Relaxed surfaces of Mg3Mn2C5N10 (C2/m)

Miller indices refer to the conventional cell with roughly a = 28.4 Å, b = 3.3 Å, c = 5.1 Å, beta = 111.9°. A slab's termination, or an adsorbate's site, needn't be the most stable one. Unless it was free, the lattice is the bulk crystal's, which may come from another functional.

A (100) slab (10 C, 6 Mg, 4 Mn and 20 N atoms), relaxed in r2SCAN+rVV10 with the first 8 atoms held:
40
Lattice="3.2641 0 0 0 10.1978 0 0 0 25.7007" pbc="T T F"
N 0 4.168 12.429
N 0 9.267 12.429
Mg 1.632 2.763 12.845
Mg 1.632 7.862 12.845
C 0 0.219 12.851
C 0 5.318 12.851
N 0 1.368 13.27
N 0 6.467 13.27
N 0 1.231 7.25
N 0 6.33 7.251
C 0 2.408 7.542
C 0 7.508 7.543
Mg 1.632 5.023 7.682
Mg 1.632 10.122 7.682
N 0 3.604 7.868
N 0 8.703 7.868
N 1.632 0.135 9.811
N 1.632 5.234 9.81
C 1.632 1.283 10.238
Mn 0 3.824 10.188
C 1.632 6.382 10.238
Mn 0 8.922 10.188
N 1.632 2.431 10.665
N 1.632 7.53 10.664
N 1.632 3.056 15.035
N 1.632 8.154 15.035
C 1.632 4.218 15.412
C 1.632 9.317 15.412
Mg 0 1.676 15.455
Mg 0 6.775 15.455
N 1.632 0.281 15.792
N 1.632 5.38 15.793
N 0 1.92 17.695
N 0 7.019 17.695
Mn 1.632 0.494 17.977
Mn 1.632 5.593 17.977
C 0 3.104 18.063
C 0 8.203 18.063
N 0 4.273 18.396
N 0 9.373 18.397

A (51-1) slab (40 C, 24 Mg, 16 Mn and 80 N atoms), relaxed in r2SCAN+rVV10:
160
Lattice="12.1084 0 0 3.2318 13.7118 0 0 0 23.1468" pbc="T T F"
N 6.395 2.14 7.265
N 12.448 2.139 7.27
N 4.599 4.94 7.329
N 10.653 4.939 7.326
N 2.823 7.648 7.302
N 8.877 7.649 7.296
N 7.121 10.352 7.264
N 13.176 10.351 7.266
N 5.326 13.149 7.306
N 11.38 13.148 7.3
C 3.093 0.046 7.632
C 9.145 0.046 7.63
C 1.315 2.79 7.587
C 7.37 2.791 7.585
C 11.652 5.549 7.65
C 3.821 8.253 7.63
C 9.875 8.254 7.626
C 8.097 11.003 7.577
C 14.152 11.003 7.578
Mg 0.119 0.081 7.748
Mg 6.174 0.081 7.746
Mn 4.407 2.824 7.703
Mn 10.46 2.824 7.704
C 5.598 5.55 7.65
Mn 5.133 11.036 7.694
Mn 11.187 11.035 7.693
Mg 2.623 5.58 7.769
Mg 8.677 5.581 7.768
Mg 6.907 8.298 7.76
Mg 12.961 8.296 7.761
N 2.303 3.45 7.941
N 8.356 3.451 7.942
N 3.032 11.664 7.926
N 9.086 11.664 7.926
N 4.106 0.661 7.993
N 10.157 0.66 7.994
N 6.61 6.168 8.003
N 12.664 6.167 8.004
N 4.834 8.867 7.993
N 10.888 8.866 7.991
N 0.291 0.216 9.88
N 6.346 0.216 9.879
N 4.59 2.919 9.881
N 10.644 2.92 9.881
N 2.795 5.713 9.902
N 8.849 5.715 9.901
N 7.075 8.425 9.891
N 13.128 8.425 9.891
N 5.319 11.136 9.872
N 11.373 11.136 9.872
Mg 4.294 0.808 10.239
Mg 10.348 0.808 10.239
Mn 2.513 3.547 10.233
Mn 8.568 3.548 10.233
Mg 5.026 9.022 10.239
Mg 11.08 9.022 10.238
Mn 3.242 11.766 10.219
Mn 9.297 11.766 10.219
C 1.279 0.812 10.288
C 7.333 0.812 10.288
C 5.556 3.56 10.281
C 11.61 3.56 10.281
C 3.784 6.314 10.3
Mg 6.796 6.303 10.254
C 9.839 6.315 10.299
Mg 12.85 6.302 10.254
C 8.063 9.024 10.288
C 14.117 9.023 10.288
C 6.285 11.778 10.269
C 12.339 11.777 10.269
N 2.265 1.407 10.697
N 8.319 1.408 10.698
N 6.521 4.198 10.678
N 12.575 4.198 10.679
N 4.771 6.913 10.697
N 10.825 6.913 10.697
N 2.997 9.623 10.685
N 9.051 9.623 10.685
N 7.25 12.417 10.665
N 13.304 12.416 10.665
N 4.564 1.003 12.45
N 10.619 1.002 12.449
N 11.344 9.209 12.45
N 2.81 3.705 12.481
N 8.865 3.706 12.481
N 7.064 6.498 12.462
N 13.118 6.498 12.461
N 5.289 9.209 12.45
N 3.54 11.923 12.469
N 9.594 11.924 12.468
C 6.276 9.808 12.847
C 12.33 9.807 12.848
Mg 2.534 1.602 12.908
C 5.55 1.598 12.858
Mg 8.589 1.602 12.908
C 11.604 1.598 12.858
C 3.776 4.344 12.877
C 9.83 4.345 12.878
Mn 6.818 4.356 12.928
Mn 12.872 4.356 12.928
C 1.997 7.098 12.858
Mg 5.035 7.1 12.908
C 8.052 7.098 12.858
Mg 11.089 7.1 12.909
Mg 3.264 9.819 12.893
Mg 9.319 9.82 12.893
C 4.505 12.562 12.866
Mn 7.547 12.575 12.914
C 10.559 12.562 12.866
Mn 13.601 12.574 12.914
N 7.265 10.408 13.245
N 13.32 10.407 13.246
N 6.538 2.194 13.267
N 12.591 2.194 13.268
N 4.741 4.985 13.275
N 10.796 4.986 13.275
N 2.986 7.696 13.256
N 9.041 7.697 13.256
N 5.47 13.202 13.266
N 11.525 13.202 13.265
N 3.451 9.953 15.144
N 9.505 9.955 15.143
N 2.723 1.749 15.153
N 8.78 1.75 15.152
N 7.029 4.457 15.221
N 13.083 4.458 15.22
N 5.226 7.255 15.153
N 11.281 7.256 15.155
N 7.757 12.671 15.206
N 13.813 12.671 15.205
Mg 0.654 2.329 15.401
Mg 6.71 2.329 15.399
Mg 3.154 7.824 15.387
Mg 9.208 7.825 15.386
Mg 7.438 10.541 15.378
Mg 13.492 10.54 15.379
Mn 5.654 13.298 15.444
Mn 11.709 13.298 15.443
C 3.736 2.364 15.515
C 9.792 2.364 15.517
Mn 4.928 5.086 15.453
Mn 10.982 5.087 15.454
C 6.239 7.868 15.516
C 12.294 7.868 15.521
C 4.463 10.571 15.497
C 10.517 10.572 15.497
C 1.963 5.119 15.569
C 8.017 5.119 15.569
C 8.745 13.332 15.559
C 14.799 13.331 15.561
N 4.735 2.973 15.841
N 10.789 2.974 15.847
N 7.237 8.474 15.845
N 5.462 11.182 15.818
N 11.516 11.182 15.821
N 0.433 0.27 15.882
N 6.489 0.271 15.877
N 2.94 5.769 15.882
N 8.993 5.771 15.881
N 13.292 8.473 15.851

A (31-1) slab (40 C, 24 Mg, 16 Mn and 80 N atoms), relaxed in r2SCAN+rVV10 with the first 64 atoms held:
160
Lattice="12.1084 0 0 4.9917 13.1736 0 0 0 25.8535" pbc="T T F"
N 3.995 0.48 11.05
N 10.049 0.48 11.05
C 1.258 2.696 11.023
Mn 4.285 2.697 11.023
C 7.312 2.696 11.023
Mn 10.339 2.697 11.023
N 4.573 4.918 10.995
N 10.627 4.918 10.995
N 8.831 7.562 11.534
N 14.885 7.562 11.534
N 2.209 3.227 11.584
N 8.264 3.227 11.584
Mg 2.509 5.392 11.57
C 5.541 5.397 11.572
Mg 8.564 5.392 11.57
C 11.595 5.397 11.572
N 6.509 5.874 12.149
N 12.563 5.874 12.149
C 3.745 8.039 12.111
Mg 6.777 8.044 12.113
C 9.799 8.039 12.111
Mg 12.831 8.044 12.113
N 7.077 10.209 12.098
N 13.131 10.209 12.098
N 5.291 12.956 12.633
N 11.345 12.956 12.633
N 4.713 8.518 12.687
N 10.767 8.518 12.687
Mn 5.001 10.739 12.659
C 8.028 10.74 12.659
Mn 11.056 10.739 12.659
C 14.083 10.74 12.659
C 1.267 0.262 13.21
Mg 4.294 0.262 13.21
C 7.321 0.262 13.21
Mg 10.349 0.262 13.21
N 4.6 2.427 13.199
N 10.654 2.427 13.199
N 8.98 11.271 13.22
N 15.034 11.271 13.22
N 2.813 5.181 13.732
N 8.867 5.181 13.732
N 2.235 0.743 13.786
N 8.29 0.743 13.786
Mn 2.525 2.959 13.76
C 5.552 2.958 13.76
Mn 8.579 2.959 13.76
C 11.606 2.958 13.76
N 6.504 3.49 14.321
N 12.558 3.49 14.321
C 3.781 5.66 14.309
Mg 6.804 5.654 14.306
C 9.835 5.66 14.309
Mg 12.858 5.654 14.306
N 7.071 7.824 14.27
N 13.126 7.824 14.27
Mg 5.017 8.307 14.849
C 8.039 8.301 14.847
Mg 11.071 8.307 14.849
C 14.094 8.301 14.847
N 5.317 10.471 14.835
N 11.371 10.471 14.835
N 4.749 6.137 14.885
N 10.803 6.137 14.885
N 8.695 12.78 7.271
N 14.749 12.78 7.271
C 9.766 13.095 7.695
C 15.82 13.095 7.695
N 1.987 2.187 7.763
N 8.041 2.187 7.763
Mg 1.87 0.132 7.873
Mg 7.925 0.132 7.873
N 5.891 0.282 8.167
N 11.945 0.282 8.167
C 3.009 2.626 8.244
C 9.063 2.626 8.244
Mn 6.067 2.544 8.347
Mn 12.122 2.544 8.347
N 6.283 4.72 8.357
N 12.337 4.72 8.356
N 4.042 3.07 8.758
N 10.096 3.07 8.758
C 7.294 5.202 8.819
C 13.348 5.202 8.819
N 4.512 7.339 8.847
N 10.566 7.339 8.847
Mg 4.328 5.221 8.925
Mg 10.383 5.221 8.925
N 2.27 5.684 9.311
N 8.324 5.684 9.312
C 5.512 7.816 9.336
C 11.566 7.816 9.336
N 8.811 9.943 9.433
N 14.865 9.943 9.433
Mg 8.602 7.826 9.458
Mg 14.656 7.826 9.458
N 6.531 8.295 9.856
N 12.585 8.295 9.856
C 9.805 10.469 9.889
C 15.859 10.469 9.889
N 7.055 12.671 9.905
N 13.11 12.671 9.905
Mn 6.829 10.452 9.992
Mn 12.883 10.452 9.992
N 4.757 10.997 10.389
N 10.811 10.997 10.389
Mg 11.031 13.144 10.379
Mg 17.085 13.144 10.379
N 6.352 2.156 10.488
N 12.406 2.156 10.488
C 8.024 13.162 10.476
C 14.078 13.162 10.476
N 9.02 8.798 15.383
N 15.074 8.798 15.383
C 6.255 11.008 15.417
C 12.309 11.008 15.417
N 4.518 0.023 15.463
N 10.573 0.023 15.463
Mn 9.304 11.029 15.496
Mn 15.358 11.029 15.496
Mg 2.462 0.536 15.849
Mg 8.516 0.536 15.849
C 5.539 0.528 15.956
C 11.593 0.528 15.956
N 7.198 11.54 15.998
N 13.252 11.54 15.999
N 2.783 2.646 16.06
N 8.837 2.646 16.06
N 0.489 1.033 16.41
N 6.544 1.033 16.41
Mn 6.747 3.179 16.455
Mn 12.802 3.179 16.455
C 3.783 3.181 16.562
C 9.837 3.181 16.562
N 7.042 5.371 16.565
N 13.096 5.371 16.565
N 4.769 3.712 17.03
N 10.823 3.712 17.03
Mg 4.977 5.822 16.95
Mg 11.031 5.822 16.95
C 8.071 5.844 17.071
C 14.125 5.844 17.071
N 5.233 7.99 17.085
N 11.287 7.99 17.085
N 3.026 6.318 17.544
N 9.08 6.318 17.544
Mg 3.214 8.448 17.471
Mg 9.269 8.448 17.471
C 6.283 8.4 17.586
C 12.337 8.4 17.586
N 9.462 10.657 17.759
N 15.516 10.658 17.759
N 7.319 8.81 18.061
N 13.373 8.81 18.061
Mn 7.451 10.91 18.104
Mn 13.505 10.91 18.104
C 4.52 11.032 18.226
C 10.574 11.032 18.226
N 5.595 11.352 18.64
N 11.649 11.352 18.64

A (100) slab (10 C, 6 Mg, 4 Mn and 20 N atoms), relaxed in r2SCAN+rVV10:
40
Lattice="3.2641 0 0 0 10.1978 0 0 0 25.6946" pbc="T T F"
N 0 3.356 7.264
N 0 8.454 7.265
C 0 4.533 7.554
C 0 9.633 7.554
Mg 1.632 2.05 7.694
Mg 1.632 7.148 7.695
N 0 0.631 7.876
N 0 5.729 7.877
N 1.632 2.256 9.825
N 1.632 7.355 9.826
Mn 0 0.847 10.197
C 1.632 3.406 10.246
Mn 0 5.946 10.198
C 1.632 8.505 10.246
N 1.632 4.557 10.666
N 1.632 9.656 10.665
N 0 1.175 12.446
N 0 6.274 12.446
C 0 2.333 12.847
Mg 1.632 4.882 12.847
C 0 7.432 12.847
Mg 1.632 9.981 12.847
N 0 3.49 13.248
N 0 8.589 13.248
N 1.632 0.108 15.03
N 1.632 5.207 15.029
C 1.632 1.259 15.449
C 1.632 6.358 15.449
Mn 0 3.818 15.497
Mn 0 8.917 15.497
N 1.632 2.409 15.869
N 1.632 7.508 15.87
N 0 4.035 17.818
N 0 9.133 17.818
Mg 1.632 2.616 18
Mg 1.632 7.715 18.001
C 0 0.132 18.141
C 0 5.231 18.141
N 0 1.31 18.429
N 0 6.409 18.431

A (100) slab (20 C, 12 Mg, 8 Mn and 40 N atoms), relaxed in r2SCAN+rVV10 with the first 48 atoms held:
80
Lattice="3.2641 0 0 0 10.1978 0 0 0 38.807" pbc="T T F"
N 0 5.028 12.422
N 0 10.127 12.422
C 0 1.06 12.897
Mn 1.632 3.609 12.898
C 0 6.159 12.897
Mn 1.632 8.708 12.898
N 0 2.19 13.373
N 0 7.289 13.373
N 1.632 3.951 15.112
N 1.632 9.05 15.112
C 1.632 0.002 15.534
Mg 0 2.546 15.529
C 1.632 5.101 15.534
Mg 0 7.645 15.529
N 1.632 1.151 15.954
N 1.632 6.25 15.954
N 0 2.864 17.692
N 0 7.963 17.692
Mg 1.632 1.469 18.117
C 0 4.013 18.112
Mg 1.632 6.568 18.117
C 0 9.112 18.112
N 0 0.064 18.534
N 0 5.163 18.534
N 1.632 1.825 20.273
N 1.632 6.924 20.273
Mn 0 0.406 20.748
C 1.632 2.955 20.749
Mn 0 5.505 20.748
C 1.632 8.054 20.749
N 1.632 4.085 21.224
N 1.632 9.184 21.224
N 0 0.75 22.957
N 0 5.848 22.957
C 0 1.899 23.38
Mg 1.632 4.449 23.38
C 0 6.998 23.38
Mg 1.632 9.547 23.38
N 0 3.049 23.803
N 0 8.147 23.803
N 1.632 4.812 25.535
N 1.632 9.911 25.535
C 1.632 0.843 26.011
Mn 0 3.392 26.012
C 1.632 5.942 26.011
Mn 0 8.491 26.012
N 1.632 1.973 26.486
N 1.632 7.072 26.486
N 0 2.068 7.3
N 0 7.167 7.3
C 0 3.237 7.635
C 0 8.336 7.635
Mn 1.632 0.748 7.721
Mn 1.632 5.847 7.721
N 0 4.42 8.007
N 0 9.519 8.006
N 1.632 0.966 9.9
N 1.632 6.066 9.9
Mg 0 4.675 10.243
Mg 0 9.774 10.243
C 1.632 2.128 10.283
C 1.632 7.228 10.283
N 1.632 3.29 10.665
N 1.632 8.389 10.665
N 0 3.706 28.251
N 0 8.805 28.251
C 0 4.869 28.628
C 0 9.968 28.628
Mg 1.632 2.322 28.667
Mg 1.632 7.421 28.667
N 0 0.933 29.003
N 0 6.032 29.004
N 1.632 2.533 30.928
N 1.632 7.632 30.928
Mg 0 1.111 31.133
Mg 0 6.21 31.133
C 1.632 3.725 31.261
C 1.632 8.825 31.261
N 1.632 4.901 31.562
N 1.632 10 31.56

A (51-1) slab (60 C, 36 Mg, 24 Mn and 120 N atoms), relaxed in r2SCAN+rVV10 with the first 80 atoms held:
240
Lattice="12.1084 0 0 3.2318 13.7118 0 0 0 28.405" pbc="T T F"
N 4.593 1.021 12.419
N 10.648 1.021 12.419
N 2.84 3.725 12.445
N 8.894 3.725 12.445
N 7.107 6.53 12.418
N 13.162 6.53 12.418
N 5.312 9.228 12.418
N 11.366 9.228 12.418
N 3.557 11.934 12.443
N 9.611 11.934 12.443
Mg 2.534 1.607 12.888
C 5.562 1.607 12.888
Mg 8.589 1.607 12.888
C 11.616 1.607 12.888
C 3.792 4.358 12.889
Mn 6.819 4.359 12.889
C 9.846 4.358 12.889
Mn 12.873 4.359 12.889
C 2.021 7.115 12.888
Mg 5.044 7.109 12.887
C 8.075 7.115 12.888
Mg 11.098 7.109 12.887
Mg 3.257 9.816 12.889
C 6.28 9.81 12.888
Mg 9.311 9.816 12.889
C 12.334 9.81 12.888
C 4.509 12.567 12.887
Mn 7.536 12.566 12.887
C 10.563 12.567 12.887
Mn 13.59 12.566 12.887
N 4.744 4.991 13.333
N 10.798 4.991 13.333
N 5.46 13.2 13.331
N 11.515 13.2 13.331
N 6.53 2.192 13.357
N 12.584 2.192 13.357
N 2.989 7.697 13.358
N 9.043 7.697 13.358
N 7.248 10.395 13.358
N 13.302 10.395 13.358
N 2.834 1.824 15.048
N 8.888 1.824 15.048
N 5.348 7.334 15.047
N 11.402 7.334 15.047
N 3.552 10.031 15.047
N 9.606 10.031 15.047
N 1.08 4.529 15.074
N 7.135 4.529 15.074
N 7.851 12.738 15.072
N 13.905 12.738 15.072
Mg 0.775 2.41 15.517
C 3.802 2.41 15.517
Mg 6.829 2.41 15.517
C 9.856 2.41 15.517
C 2.032 5.161 15.518
Mn 5.059 5.162 15.518
C 8.086 5.161 15.518
Mn 11.113 5.162 15.518
Mg 3.284 7.912 15.516
C 6.316 7.918 15.517
Mg 9.338 7.912 15.516
C 12.37 7.918 15.517
C 4.52 10.614 15.517
Mg 7.551 10.62 15.518
C 10.574 10.614 15.517
Mg 13.605 10.62 15.518
Mn 5.776 13.369 15.516
C 8.803 13.37 15.516
Mn 11.83 13.369 15.516
C 14.857 13.37 15.516
N 0.469 0.291 15.96
N 6.523 0.291 15.96
N 4.77 2.996 15.986
N 10.824 2.996 15.986
N 2.984 5.794 15.962
N 9.038 5.794 15.962
N 7.284 8.5 15.987
N 13.338 8.5 15.987
N 5.488 11.198 15.987
N 11.542 11.198 15.987
N 6.387 2.13 7.253
N 12.44 2.13 7.253
N 4.59 4.931 7.302
N 10.644 4.932 7.302
N 2.81 7.642 7.276
N 8.864 7.642 7.277
N 7.109 10.346 7.252
N 13.163 10.346 7.252
N 5.318 13.141 7.293
N 11.372 13.14 7.294
C 3.083 0.037 7.627
C 9.137 0.036 7.627
C 1.306 2.781 7.576
C 7.361 2.781 7.576
C 5.586 5.541 7.633
C 11.64 5.541 7.633
C 3.806 8.245 7.617
C 9.86 8.245 7.616
C 8.085 10.995 7.571
C 14.139 10.995 7.571
Mg 0.11 0.072 7.739
Mg 6.164 0.071 7.739
Mn 4.398 2.815 7.686
Mn 10.452 2.815 7.686
Mg 2.613 5.574 7.747
Mg 8.667 5.574 7.747
Mg 6.893 8.289 7.744
Mg 12.948 8.289 7.744
Mn 5.121 11.027 7.682
Mn 11.176 11.027 7.682
N 2.293 3.441 7.932
N 8.347 3.441 7.932
N 3.019 11.653 7.926
N 9.074 11.653 7.926
N 4.094 0.651 7.994
N 10.148 0.651 7.995
N 6.596 6.158 7.994
N 12.65 6.158 7.994
N 4.817 8.857 7.99
N 10.872 8.856 7.989
N 0.291 0.211 9.865
N 6.345 0.21 9.864
N 4.591 2.919 9.857
N 10.645 2.919 9.858
N 2.797 5.713 9.872
N 8.851 5.714 9.872
N 7.068 8.426 9.865
N 13.122 8.425 9.865
N 5.312 11.133 9.853
N 11.366 11.133 9.853
Mg 4.296 0.808 10.239
Mg 10.35 0.808 10.239
Mn 2.519 3.548 10.224
Mn 8.573 3.549 10.224
Mg 6.8 6.306 10.245
Mg 12.854 6.306 10.245
Mg 5.021 9.021 10.237
Mg 11.075 9.021 10.237
Mn 3.241 11.762 10.221
Mn 9.295 11.762 10.221
C 1.272 0.806 10.286
C 7.326 0.806 10.286
C 5.552 3.557 10.27
C 11.606 3.556 10.27
C 3.779 6.31 10.289
C 9.833 6.31 10.289
C 8.05 9.017 10.286
C 14.104 9.017 10.286
C 6.274 11.769 10.265
C 12.328 11.769 10.265
N 2.254 1.402 10.707
N 8.308 1.402 10.708
N 6.514 4.194 10.68
N 12.569 4.193 10.68
N 4.761 6.906 10.706
N 10.815 6.906 10.706
N 2.978 9.611 10.707
N 9.032 9.611 10.707
N 7.237 12.406 10.675
N 13.291 12.405 10.675
N 1.055 2.614 17.698
N 7.109 2.614 17.697
N 5.358 5.323 17.73
N 11.412 5.323 17.73
N 3.563 8.117 17.698
N 9.617 8.117 17.698
N 7.834 10.822 17.699
N 13.888 10.822 17.699
N 6.081 13.535 17.725
N 12.135 13.535 17.725
C 3.811 0.46 18.135
C 9.866 0.46 18.135
C 2.037 3.211 18.119
C 8.091 3.211 18.119
C 6.321 5.959 18.14
C 12.375 5.959 18.14
C 4.546 8.711 18.119
C 10.6 8.711 18.119
C 2.762 11.418 18.116
C 8.816 11.418 18.116
Mn 0.79 0.468 18.181
Mn 6.845 0.468 18.181
Mg 5.068 3.209 18.166
Mg 11.122 3.209 18.166
Mn 3.3 5.967 18.184
Mn 9.354 5.967 18.184
Mg 7.574 8.707 18.168
Mg 13.629 8.707 18.168
Mg 5.795 11.422 18.16
Mg 11.85 11.422 18.16
N 4.772 1.097 18.547
N 10.827 1.097 18.548
N 3.018 3.806 18.54
N 9.072 3.806 18.541
N 5.527 9.303 18.54
N 11.581 9.303 18.54
N 3.744 12.015 18.533
N 9.798 12.015 18.533
N 7.283 6.595 18.552
N 13.337 6.595 18.552
N 5.269 3.366 20.41
N 11.323 3.365 20.411
N 7.778 8.872 20.416
N 13.832 8.871 20.415
N 5.999 11.57 20.411
N 12.053 11.57 20.411
N 1.016 0.576 20.473
N 7.07 0.575 20.473
N 3.521 6.075 20.479
N 9.576 6.075 20.479
Mn 4.965 1.201 20.719
Mn 11.019 1.201 20.719
Mg 3.199 3.945 20.666
Mg 9.253 3.945 20.666
Mn 7.474 6.702 20.723
Mn 13.528 6.701 20.723
Mg 5.702 9.439 20.661
Mg 11.756 9.439 20.661
Mg 3.928 12.154 20.658
Mg 9.983 12.154 20.658
C 2.003 1.236 20.829
C 8.057 1.236 20.829
C 6.281 3.98 20.778
C 12.335 3.98 20.778
C 4.51 6.734 20.834
C 10.564 6.734 20.834
C 2.735 9.483 20.788
C 8.789 9.483 20.789
C 7.009 12.187 20.772
C 13.063 12.187 20.772
N 1.223 4.587 21.112
N 7.277 4.588 21.111
N 3.73 10.086 21.129
N 9.785 10.086 21.128
N 8.005 12.797 21.103
N 14.059 12.797 21.103
N 2.977 1.886 21.152
N 9.031 1.887 21.152
N 5.486 7.382 21.153
N 11.54 7.382 21.153
